Relaxed point defects in InZnSnN3 (C222)

Each is one defect in a periodic cell, named by the atoms that it adds and removes. Nearby atoms may have rearranged, and its site needn't be the most stable one. Unless it was free, the lattice is the bulk crystal's, which may come from another functional.

Sn in place of one N atom (In12N35Sn13Zn12, charge -1), loosely relaxed in r2SCAN+rVV10:
72
Lattice="0 0 9.6022 -7.2461 -7.2658 0 7.2461 -7.2658 0" pbc="T T T"
In -2.42 -7.281 0.075
Zn 0.024 -4.786 0.057
Zn 2.361 -2.518 0.059
N 1.181 -13.275 1.084
N -1.333 -10.881 1.051
N 1.206 -8.497 1.052
N -3.528 -3.649 1.053
N -3.687 -8.575 1.202
N -1.185 -5.97 1.214
N 3.611 -5.957 1.188
N -1.208 -1.322 1.187
N 1.193 -3.651 1.26
Sn -0.159 -12.135 2.218
Sn 2.543 -9.629 2.193
Sn -2.452 -9.743 2.385
In 0.023 -7.308 2.39
In 4.831 -7.269 2.365
In -4.886 -7.236 2.392
Sn -2.431 -4.8 2.395
Sn 2.407 -4.829 2.439
Sn -0.018 -2.463 2.437
N -1.254 -8.547 3.595
N 3.702 -8.536 3.589
N -3.614 -6.005 3.608
N 1.185 -6.002 3.63
N 5.958 -5.999 3.593
N -1.229 -3.65 3.628
N 3.616 -3.639 3.629
N 1.206 -1.29 3.625
Sn 1.238 -10.91 3.996
In -0.006 -14.491 4.784
Zn -2.424 -12.073 4.795
In -2.431 -7.276 4.831
In 2.412 -7.326 4.78
Zn -0.033 -4.835 4.783
Zn -2.426 -2.48 4.798
Zn 2.412 -2.46 4.786
Zn -0.367 -9.467 5.111
Zn -4.512 -5.119 5.177
N 1.186 -3.642 5.914
N -3.645 -8.594 6.013
N -1.202 -5.978 6.016
N 3.6 -5.975 5.959
N -1.21 -1.303 5.961
N -1.327 -10.91 6.098
N 1.183 -8.532 6.071
N -6.037 -6.09 6.139
N -3.497 -3.651 6.122
In 4.821 -7.269 7.149
Sn 2.375 -4.805 7.14
Sn 0.008 -2.476 7.149
Sn -0.019 -12.078 7.229
Sn 2.428 -9.752 7.227
Sn -2.507 -9.743 7.314
In -4.815 -7.35 7.319
In -0.015 -7.24 7.282
Sn -2.33 -4.827 7.326
N -1.261 -13.247 8.407
N 1.199 -10.908 8.425
N -1.238 -8.565 8.439
N 3.656 -8.562 8.4
N 1.18 -5.899 8.414
N 3.506 -3.665 8.438
N -1.113 -3.624 8.447
N 1.201 -1.395 8.439
N -3.61 -5.991 8.455
In 2.437 -7.202 9.522
Zn 4.745 -4.823 9.545
Zn -2.344 -2.451 9.547
In -0.033 -0.059 9.543
Zn 2.414 -12.078 9.592
Zn -0.013 -9.728 9.586

Sn in place of one N atom (In12N35Sn13Zn12, charge +2, atomic moments summing to 0.8 μB), loosely relaxed in r2SCAN+rVV10:
72
Lattice="0 0 9.6022 -7.2461 -7.2658 0 7.2461 -7.2658 0" pbc="T T T"
In -2.434 -7.279 0.04
Zn 0.016 -4.782 0.047
Zn 2.37 -2.512 0.044
N 1.205 -13.308 1.077
N -1.292 -10.889 1.068
N 1.188 -8.527 1.086
N -3.56 -3.679 1.072
N -3.655 -8.584 1.201
N -1.204 -5.978 1.201
N 3.619 -5.964 1.202
N 1.193 -3.645 1.233
N -1.231 -1.324 1.203
Sn 2.552 -9.627 2.149
Sn -0.115 -12.166 2.169
Sn -2.444 -9.767 2.381
In -4.881 -7.287 2.377
In 0.023 -7.268 2.38
In 4.824 -7.266 2.383
Sn -2.405 -4.798 2.389
Sn 2.405 -4.814 2.425
Sn -0.016 -2.472 2.425
N -1.244 -13.237 3.594
N -1.183 -8.601 3.596
N 3.641 -8.577 3.595
N -3.661 -5.967 3.601
N 1.185 -5.982 3.621
N -1.231 -3.645 3.628
N 3.623 -3.642 3.627
N 1.208 -1.307 3.621
Sn 1.197 -10.914 4.173
Zn -2.433 -12.074 4.794
In -2.418 -7.28 4.802
In 2.407 -7.275 4.79
In 7.225 -7.275 4.781
Zn -0.014 -4.81 4.784
Zn -2.415 -2.477 4.799
Zn 2.412 -2.471 4.785
Zn -0.415 -9.354 5.241
Zn -4.42 -5.198 5.238
N 1.199 -3.643 5.935
N 1.2 -13.29 6.048
N -3.638 -8.58 5.984
N -1.21 -5.965 5.985
N 3.618 -5.972 5.973
N -1.224 -1.31 5.973
N -1.31 -10.91 6.079
N 1.188 -8.497 6.074
N -3.538 -3.641 6.082
Sn -0.028 -12.077 7.245
Sn 2.411 -9.738 7.237
In 4.815 -7.278 7.168
Sn 2.387 -4.805 7.157
Sn 0.006 -2.481 7.155
Sn -2.518 -9.732 7.305
In -4.831 -7.344 7.278
In -0.03 -7.198 7.291
Sn -2.336 -4.819 7.305
N -1.247 -13.256 8.41
N 1.195 -10.908 8.426
N -1.232 -8.562 8.419
N 3.637 -8.571 8.413
N -3.624 -5.989 8.415
N 1.189 -5.908 8.429
N 3.539 -3.668 8.447
N -1.145 -3.619 8.448
N 1.207 -1.375 8.418
In 2.439 -7.206 9.546
In -0.044 -0.082 9.546
Zn 2.407 -12.102 9.566
Zn -0.025 -9.724 9.569
Zn 4.761 -4.839 9.56
Zn -2.365 -2.447 9.556

Sn in place of one N atom (In12N35Sn13Zn12, charge +4, atomic moments summing to 0.7 μB), relaxed in r2SCAN+rVV10:
72
Lattice="0 0 9.6022 -7.2461 -7.2658 0 7.2461 -7.2658 0" pbc="T T T"
Zn -0.104 -9.76 0.033
In -2.435 -7.363 0.008
In 2.319 -7.312 0.012
Zn -0.081 -5.095 0.025
Sn -4.939 -4.99 0.019
Zn 4.729 -4.811 0.023
Zn -0.065 -2.607 0.017
Zn 2.495 -2.514 0.022
In -0.004 -14.337 0.142
N 3.515 -10.967 1.191
N -1.303 -10.925 1.19
N -3.71 -8.586 1.21
N 1.103 -8.619 1.187
N -1.303 -6.035 1.233
N 3.555 -6.009 1.173
N -1.165 -1.377 1.236
N 1.084 -3.641 1.278
Sn -0.187 -12.149 2.447
Sn -2.491 -9.77 2.435
Sn 2.257 -9.768 2.44
In -0.072 -7.336 2.445
In 4.722 -7.333 2.389
Sn 2.359 -4.871 2.413
In -4.894 -7.346 2.454
Sn -2.478 -4.866 2.45
Sn -0.061 -2.512 2.691
N 1.084 -10.989 3.62
N -1.292 -8.612 3.643
N 3.54 -8.649 3.581
N -3.76 -5.991 3.611
N 1.145 -6.024 3.611
N 3.526 -3.662 3.618
N 5.831 -6.01 3.658
N -1.33 -3.72 3.719
N 1.162 -1.268 3.731
Zn 2.307 -12.098 4.827
Zn -0.107 -9.782 4.811
Zn 4.679 -9.771 4.808
In -2.518 -7.317 4.81
In 2.373 -7.311 4.81
In 7.128 -7.198 4.827
Zn -0.046 -4.931 4.807
Zn 4.683 -4.824 4.842
Zn 2.397 -2.511 4.827
N 5.881 -8.551 5.919
N 1.152 -3.697 5.923
N 1.143 -13.254 6.045
N 3.54 -10.956 5.997
N -1.302 -10.944 5.986
N -3.714 -8.61 6.021
N 1.13 -8.641 5.959
N -1.262 -6.037 5.974
N 3.548 -6.007 6.035
Sn -0.091 -2.464 6.96
Sn -2.434 -4.836 7.133
Sn -0.106 -12.09 7.194
Sn -2.496 -9.78 7.209
Sn 2.361 -9.74 7.171
In -0.068 -7.353 7.173
In -4.932 -7.348 7.196
Sn 2.317 -4.845 7.213
In 4.77 -7.274 7.252
N 1.162 -10.94 8.437
N -1.254 -8.643 8.407
N 3.543 -8.592 8.415
N -3.623 -6.027 8.366
N 1.111 -6.035 8.396
N 3.537 -3.681 8.418
N -1.255 -3.62 8.365
N -1.27 -13.226 8.476
N 1.038 -1.357 8.451
Zn 4.609 -9.765 9.57

Sn in place of one Zn atom (In12N36Sn13Zn11, charge +2), loosely relaxed in r2SCAN+rVV10:
72
Lattice="0 0 9.6022 -7.2461 -7.2658 0 7.2461 -7.2658 0" pbc="T T T"
Sn -0.001 -9.747 0
In -2.454 -7.225 0.014
Zn -4.795 -4.833 0.025
Zn -0.001 -4.789 -0.001
Zn -2.41 -2.471 0.002
N 1.213 -13.223 1.182
N -1.212 -10.912 1.207
N 3.62 -10.897 1.18
N -3.625 -8.575 1.176
N 1.206 -8.565 1.194
N -1.198 -5.959 1.18
N 3.639 -5.957 1.206
N 1.21 -3.634 1.175
N -1.218 -1.307 1.184
Sn 2.455 -9.753 2.443
Sn -2.454 -9.705 2.445
In -4.835 -7.272 2.4
In 4.84 -7.275 2.401
In -0.021 -7.219 2.438
Sn -2.411 -4.798 2.404
Sn 2.406 -4.793 2.4
Sn 0 -2.47 2.392
Sn 0.021 -12.117 2.454
N -1.225 -13.235 3.633
N 1.201 -10.891 3.622
N -1.191 -8.569 3.613
N 3.633 -8.562 3.621
N -3.639 -5.957 3.602
N 1.206 -5.957 3.621
N -1.208 -3.632 3.617
N 3.626 -3.644 3.626
N 1.225 -1.316 3.605
Zn -2.423 -12.071 4.807
Zn 2.421 -12.07 4.794
Zn -0.001 -9.73 4.8
In -2.424 -7.25 4.793
In 2.426 -7.251 4.804
Zn -0.002 -4.785 4.8
Zn -2.406 -2.474 4.799
Zn 2.405 -2.474 4.801
In 0.001 -0.035 4.798
N 1.223 -13.234 5.968
N -1.202 -10.891 5.977
N -3.632 -8.559 5.976
N 1.191 -8.568 5.986
N -1.208 -5.956 5.982
N 3.637 -5.958 6.001
N -3.626 -3.644 5.975
N 1.206 -3.632 5.982
N -1.223 -1.314 5.992
Sn -0.025 -12.118 7.148
Sn -2.46 -9.753 7.155
Sn 2.451 -9.706 7.156
In -4.842 -7.274 7.198
In 4.833 -7.273 7.2
In 0.018 -7.219 7.161
Sn -2.41 -4.793 7.202
Sn 2.407 -4.799 7.198
Sn -0.003 -2.47 7.207
N -1.216 -13.223 8.42
N -3.621 -10.897 8.421
N 1.21 -10.914 8.395
N -1.206 -8.568 8.405
N 3.626 -8.578 8.423
N -3.642 -5.957 8.397
N 1.196 -5.96 8.423
N -1.211 -3.634 8.426
N 1.219 -1.308 8.413
In 2.455 -7.226 9.584
Zn 4.791 -4.834 9.578
Zn 2.409 -2.471 9.598
In 0 -0.01 9.599

Sn in place of one In atom (In11N36Sn13Zn12, charge +1), loosely relaxed in r2SCAN+rVV10:
72
Lattice="0 0 9.6022 -7.2461 -7.2658 0 7.2461 -7.2658 0" pbc="T T T"
Zn -2.43 -12.056 0.013
Zn -0.001 -9.735 -0.001
Zn -0.002 -4.799 0
Zn 2.428 -2.478 0.014
N 1.18 -13.272 1.158
N -1.21 -10.903 1.178
N -3.623 -8.571 1.178
N 1.19 -8.573 1.19
N -1.191 -5.96 1.193
N 3.623 -5.962 1.181
N -3.624 -3.634 1.18
N 1.208 -3.63 1.177
N -1.181 -1.26 1.155
Sn -0.016 -12.061 2.407
Sn -2.414 -9.73 2.402
Sn 2.41 -9.73 2.395
In -4.81 -7.278 2.406
In -0.001 -7.267 2.412
In 4.808 -7.256 2.407
Sn -2.412 -4.804 2.396
Sn 2.409 -4.804 2.402
Sn 0.012 -2.472 2.405
N -1.219 -13.232 3.611
N 1.209 -10.912 3.607
N -1.201 -8.578 3.621
N 3.638 -8.578 3.607
N -3.639 -5.956 3.608
N 1.2 -5.958 3.623
N -1.211 -3.621 3.608
N 3.622 -3.634 3.615
N 1.219 -1.302 3.608
Zn -2.418 -12.059 4.798
Zn 2.417 -12.058 4.802
Zn 0 -9.739 4.801
In -2.421 -7.267 4.799
In 2.421 -7.267 4.8
Zn -0.002 -4.795 4.8
Zn -2.418 -2.473 4.802
Zn 2.416 -2.474 4.798
In 0.001 -0.001 4.797
N 1.217 -13.232 5.989
N -1.209 -10.914 5.994
N -3.638 -8.576 5.991
N 1.202 -8.576 5.98
N -1.204 -5.957 5.981
N 3.637 -5.956 5.994
N -3.623 -3.634 5.986
N 1.207 -3.62 5.993
N -1.217 -1.3 5.986
Sn 0.014 -12.065 7.196
Sn -2.413 -9.729 7.204
Sn 2.411 -9.731 7.2
In -4.813 -7.255 7.192
In -0.001 -7.266 7.188
In 4.81 -7.28 7.192
Sn -2.415 -4.803 7.201
Sn 2.408 -4.805 7.205
Sn -0.017 -2.468 7.195
N -1.186 -13.27 8.444
N 1.207 -10.905 8.424
N -1.189 -8.575 8.408
N 3.625 -8.572 8.419
N -3.626 -5.964 8.422
N 1.189 -5.96 8.41
N -1.209 -3.629 8.423
N 3.622 -3.634 8.418
N 1.185 -1.265 8.44
Zn 2.426 -12.057 9.587
In -2.393 -7.267 9.601
In 2.395 -7.267 9.6
Zn -2.428 -2.477 9.586
Sn 0.001 -0.002 9.594

In in place of one N atom (In13N35Sn12Zn12, charge +2), relaxed in r2SCAN+rVV10:
72
Lattice="0 0 9.6022 -7.2461 -7.2658 0 7.2461 -7.2658 0" pbc="T T T"
In -2.392 -7.283 0.01
In 2.402 -7.27 0.018
Zn -0.009 -4.799 0.016
Zn -2.421 -12.054 0.06
Zn -0.059 -9.68 0.058
In 0.88 -12.583 0.427
N -3.695 -8.545 1.136
N 1.193 -8.584 1.197
N -1.214 -5.959 1.205
N 3.641 -5.979 1.189
N 1.197 -3.653 1.209
N 3.666 -10.852 1.272
N -1.314 -10.802 1.252
N -1.249 -1.391 1.27
In -4.939 -7.282 2.295
Sn -2.532 -9.657 2.425
In -0.013 -7.282 2.413
In 4.843 -7.241 2.414
Sn 2.421 -4.832 2.405
Sn 2.386 -9.699 2.458
Sn -2.415 -4.843 2.459
Sn -0.002 -2.54 2.475
Sn -0.157 -11.834 2.698
N -1.247 -8.554 3.621
N 3.657 -8.562 3.62
N -3.755 -5.983 3.556
N 1.241 -6.027 3.603
N 3.585 -3.633 3.634
N 1.196 -1.289 3.608
N -1.288 -13.209 3.72
N -1.219 -3.686 3.685
N 1.209 -10.754 3.803
Zn 2.403 -12.053 4.814
In -2.498 -7.277 4.775
In 2.456 -7.277 4.838
In 7.228 -7.273 4.809
Zn 0.052 -4.885 4.759
Zn -2.426 -2.455 4.797
Zn 2.411 -2.473 4.811
Zn -0.052 -9.605 4.894
Zn 4.741 -4.776 4.86
N -1.17 -6.03 5.9
N 1.241 -3.727 5.914
N 1.219 -13.24 5.98
N -1.238 -10.873 5.991
N -3.652 -8.582 5.996
N -3.621 -3.639 5.978
N -1.222 -1.309 6.003
N 1.218 -8.551 6.062
N 3.664 -5.993 6.065
Sn -0.018 -12.071 7.113
Sn -2.32 -4.82 7.062
Sn 0.004 -2.575 7.074
Sn -2.447 -9.725 7.229
Sn 2.45 -9.718 7.199
In -4.851 -7.281 7.196
In -0.009 -7.258 7.228
Sn 2.415 -4.829 7.23
In 4.878 -7.266 7.269
N -3.512 -5.999 8.293
N 1.296 -1.513 8.262
N -1.198 -8.584 8.416
N 1.181 -5.96 8.445
N -1.209 -3.655 8.386
N 3.654 -3.687 8.43
N 1.216 -10.969 8.469
N 3.648 -8.582 8.451
N -1.05 -13.229 8.56
Zn -4.111 -4.508 9.315
In 0.023 -0.48 9.519
Zn 2.435 -2.558 9.601
Zn -2.372 -2.453 9.589

In in place of one N atom (In13N35Sn12Zn12, charge +4), loosely relaxed in r2SCAN+rVV10:
72
Lattice="0 0 9.6022 -7.2461 -7.2658 0 7.2461 -7.2658 0" pbc="T T T"
Zn -2.438 -12.084 0.014
Zn -0.154 -9.761 0.017
Zn 2.457 -9.8 0.018
In -2.376 -7.354 0.01
In 2.386 -7.106 0.002
Zn -0.021 -4.823 0.015
Zn 2.407 -2.549 0.006
In -4.992 -5.197 0.151
N -1.223 -10.942 1.204
N 1.283 -8.654 1.222
N -3.639 -8.636 1.168
N -1.209 -6.003 1.18
N 3.642 -5.962 1.228
N 1.19 -3.674 1.187
N -1.213 -1.319 1.229
N 3.498 -10.95 1.294
Sn -2.447 -9.767 2.434
In -0.003 -7.294 2.404
In 4.786 -7.308 2.42
Sn -2.4 -4.873 2.426
Sn 2.395 -4.811 2.426
Sn -0.007 -2.533 2.418
Sn -0.092 -12.067 2.495
In -4.8 -7.417 2.452
Sn 2.382 -9.75 2.705
N -1.204 -8.601 3.589
N -3.677 -6.022 3.579
N 1.173 -5.983 3.609
N 6.004 -6.027 3.639
N -1.235 -3.675 3.619
N 3.615 -3.673 3.646
N 1.179 -1.34 3.622
N 1.142 -10.993 3.734
N 3.661 -8.571 3.733
Zn -0.108 -9.748 4.831
In -2.422 -7.313 4.798
In 2.407 -7.202 4.825
Zn -4.856 -4.943 4.83
Zn -0.031 -4.841 4.813
Zn 4.801 -4.823 4.832
Zn -2.367 -2.517 4.832
Zn 2.401 -2.515 4.808
In -0.033 -0.062 4.838
N 1.149 -8.573 5.91
N -3.61 -3.739 5.92
N 1.193 -13.299 6.029
N -1.224 -10.946 6.006
N -3.63 -8.631 5.961
N -1.235 -6.001 5.986
N 3.646 -5.986 6.042
N 1.186 -3.668 5.963
N -1.242 -1.348 6.04
Sn 2.405 -9.767 6.951
Sn -0.033 -12.124 7.189
Sn -2.441 -9.775 7.204
In -4.847 -7.383 7.165
In -0.019 -7.292 7.188
In 4.829 -7.294 7.233
Sn -2.433 -4.859 7.207
Sn 2.399 -4.804 7.197
Sn -0.007 -2.526 7.199
N 1.241 -10.928 8.406
N -1.192 -8.619 8.389
N 3.537 -8.642 8.401
N -3.629 -6.087 8.406
N 1.146 -5.955 8.383
N -1.228 -3.692 8.416
N 3.619 -3.677 8.432
N 1.216 -1.378 8.433
N -1.202 -13.257 8.478
Zn -2.233 -2.457 9.564
In -0.015 -0.094 9.588

In in place of one N atom (In13N35Sn12Zn12, charge +3, atomic moments summing to 0.7 μB), loosely relaxed in r2SCAN+rVV10:
72
Lattice="0 0 9.6022 -7.2461 -7.2658 0 7.2461 -7.2658 0" pbc="T T T"
Zn -2.42 -12.079 0.026
Zn -0.17 -9.771 0.028
Zn 2.445 -9.821 0.023
In -2.386 -7.356 0.013
In 2.383 -7.116 0.006
Zn -0.025 -4.822 0.02
Zn 2.411 -2.549 0.008
In -5.007 -5.25 0.144
N -1.232 -10.935 1.227
N 1.281 -8.656 1.22
N -3.631 -8.648 1.177
N -1.211 -6.008 1.187
N 3.639 -5.962 1.221
N 1.187 -3.673 1.193
N -1.203 -1.302 1.214
N 3.487 -10.96 1.295
Sn -2.441 -9.778 2.441
In -4.833 -7.396 2.399
In -0.006 -7.307 2.408
In 4.809 -7.281 2.423
Sn -2.412 -4.875 2.424
Sn 2.4 -4.812 2.424
Sn -0.013 -2.521 2.414
Sn -0.028 -12.095 2.47
Sn 2.373 -9.753 2.716
N -1.212 -8.596 3.603
N -3.696 -6.026 3.572
N 1.181 -5.995 3.599
N -1.239 -3.674 3.61
N 1.174 -1.326 3.616
N -1.259 -13.258 3.659
N 3.67 -8.563 3.716
N 3.603 -3.671 3.655
N 1.135 -10.953 3.777
Zn -0.109 -9.742 4.842
In -2.44 -7.311 4.794
In 7.199 -7.305 4.825
In 2.419 -7.205 4.824
Zn -4.866 -4.928 4.825
Zn -0.027 -4.851 4.791
Zn 4.8 -4.818 4.839
Zn -2.368 -2.51 4.824
Zn 2.391 -2.507 4.802
N 1.153 -8.56 5.923
N -3.605 -3.732 5.917
N 1.184 -3.682 5.949
N 1.194 -13.298 6.031
N -1.228 -10.941 6.022
N -3.636 -8.633 5.963
N -1.231 -6.002 5.969
N -1.24 -1.347 6.033
N 3.646 -5.99 6.056
Sn 2.4 -9.773 6.953
Sn -0.038 -12.132 7.195
Sn -2.446 -9.77 7.212
In -4.848 -7.38 7.172
In -0.024 -7.286 7.189
In 4.836 -7.3 7.247
Sn -2.424 -4.856 7.197
Sn 2.396 -4.804 7.2
Sn -0.007 -2.533 7.186
N 1.237 -10.934 8.406
N -1.19 -8.615 8.392
N 3.531 -8.649 8.407
N -3.6 -6.087 8.378
N 1.143 -5.953 8.391
N -1.226 -3.69 8.413
N 3.622 -3.684 8.434
N 1.223 -1.411 8.406
N -1.192 -13.273 8.492
Zn -2.231 -2.453 9.565
In 0.059 -0.085 9.598

In in place of one Zn atom (In13N36Sn12Zn11, charge +1), loosely relaxed in r2SCAN+rVV10:
72
Lattice="0 0 9.6022 -7.2461 -7.2658 0 7.2461 -7.2658 0" pbc="T T T"
Zn 2.434 -12.08 0.012
In -2.443 -7.242 0.006
Zn -0.001 -4.797 0
Zn -2.415 -2.471 0
N 1.21 -13.216 1.19
N -1.247 -10.941 1.239
N 3.618 -10.895 1.183
N -3.627 -8.576 1.184
N 1.241 -8.53 1.238
N -1.197 -5.964 1.183
N 3.64 -5.957 1.197
N 1.212 -3.639 1.173
N -1.219 -1.301 1.177
Sn -2.447 -9.72 2.442
Sn 2.448 -9.738 2.441
In -4.835 -7.269 2.398
In 4.835 -7.27 2.402
In -0.012 -7.233 2.437
Sn -2.413 -4.801 2.398
Sn 2.409 -4.802 2.401
Sn -0.002 -2.469 2.382
Sn 0.004 -12.1 2.451
N -1.223 -13.244 3.642
N 1.205 -10.892 3.627
N -1.198 -8.569 3.618
N 3.65 -8.567 3.633
N -3.637 -5.958 3.601
N 1.204 -5.952 3.629
N -1.204 -3.632 3.609
N 3.613 -3.645 3.634
N 1.219 -1.319 3.597
Zn -2.424 -12.071 4.807
Zn 2.421 -12.07 4.794
Zn -0.001 -9.729 4.8
In -2.427 -7.253 4.796
In 2.428 -7.254 4.801
Zn -0.002 -4.783 4.8
Zn -2.398 -2.478 4.802
Zn 2.397 -2.477 4.798
In 0.001 -0.04 4.8
N 1.221 -13.243 5.961
N -1.207 -10.892 5.973
N -3.649 -8.564 5.965
N 1.198 -8.567 5.98
N 3.635 -5.959 6.002
N -1.207 -5.95 5.974
N -3.614 -3.645 5.966
N 1.203 -3.632 5.99
N -1.218 -1.318 6.001
Sn -0.009 -12.101 7.15
Sn -2.453 -9.737 7.157
Sn 2.444 -9.721 7.158
In -4.838 -7.269 7.197
In 4.834 -7.271 7.203
In 0.009 -7.233 7.163
Sn -2.414 -4.8 7.202
Sn 2.409 -4.801 7.202
Sn 0 -2.469 7.218
N -1.213 -13.216 8.412
N -3.62 -10.895 8.416
N 1.244 -10.942 8.362
N 3.628 -8.58 8.415
N -1.242 -8.531 8.36
N -3.642 -5.958 8.407
N 1.196 -5.965 8.42
N -1.212 -3.639 8.428
N 1.222 -1.303 8.421
In 0.001 -14.526 9.599
Zn -2.439 -12.081 9.588
In -0.002 -9.74 9.601
In 2.445 -7.243 9.593
Zn 2.415 -2.471 9.601

In in place of one Sn atom (In13N36Sn11Zn12, charge -1), relaxed in r2SCAN+rVV10:
72
Lattice="0 0 9.6022 -7.2461 -7.2658 0 7.2461 -7.2658 0" pbc="T T T"
Zn -2.409 -12.052 0.002
Zn 2.41 -12.07 0.001
Zn -0.007 -9.743 0.007
In -7.229 -7.254 0.004
In -2.423 -7.271 0.003
In 2.419 -7.271 0
Zn -0.002 -4.796 0.009
Zn -2.417 -2.471 0.001
Zn 2.419 -2.467 0.004
N 1.263 -13.254 1.144
N -1.238 -10.87 1.131
N 3.624 -10.896 1.181
N -3.636 -8.569 1.194
N 1.205 -8.572 1.184
N -1.202 -5.963 1.19
N 3.63 -5.961 1.179
N 1.207 -3.632 1.188
N -1.215 -1.304 1.176
In 0 -12.066 2.399
Sn -2.404 -9.746 2.381
Sn 2.403 -9.745 2.417
In -4.842 -7.255 2.393
In 0 -7.275 2.398
In 4.843 -7.254 2.405
Sn -2.424 -4.804 2.4
Sn 2.421 -4.803 2.399
Sn -0.001 -2.453 2.399
N -3.623 -10.897 3.618
N -1.202 -8.574 3.611
N 3.641 -8.57 3.602
N -3.631 -5.961 3.622
N 1.2 -5.964 3.609
N -1.208 -3.632 3.61
N 1.218 -1.306 3.62
N -1.26 -13.254 3.655
N 1.24 -10.87 3.667
Zn -2.41 -12.07 4.796
Zn 2.407 -12.051 4.798
Zn 0.007 -9.743 4.791
In -2.415 -7.271 4.796
In 2.427 -7.271 4.791
In 7.234 -7.255 4.792
Zn 0 -4.795 4.789
Zn -2.418 -2.467 4.794
Zn 2.418 -2.472 4.797
N 1.217 -13.23 5.994
N -1.21 -10.894 5.988
N -3.634 -8.571 5.986
N 1.202 -8.559 5.99
N -1.192 -5.959 5.978
N 3.621 -5.96 5.996
N -3.612 -3.633 5.99
N 1.203 -3.638 5.979
N -1.216 -1.315 5.99
Sn -0.001 -12.066 7.201
Sn -2.417 -9.73 7.204
Sn 2.416 -9.729 7.196
In -4.833 -7.265 7.204
In 0.001 -7.262 7.199
In 4.833 -7.265 7.196
Sn -2.408 -4.804 7.198
Sn 2.407 -4.803 7.203
Sn 0 -2.466 7.2
N -1.219 -13.229 8.41
N 1.211 -10.893 8.412
N -1.199 -8.56 8.405
N 3.637 -8.573 8.411
N -3.62 -5.96 8.405
N 1.193 -5.959 8.424
N -1.202 -3.638 8.422
N 3.613 -3.632 8.411
N 1.219 -1.316 8.408
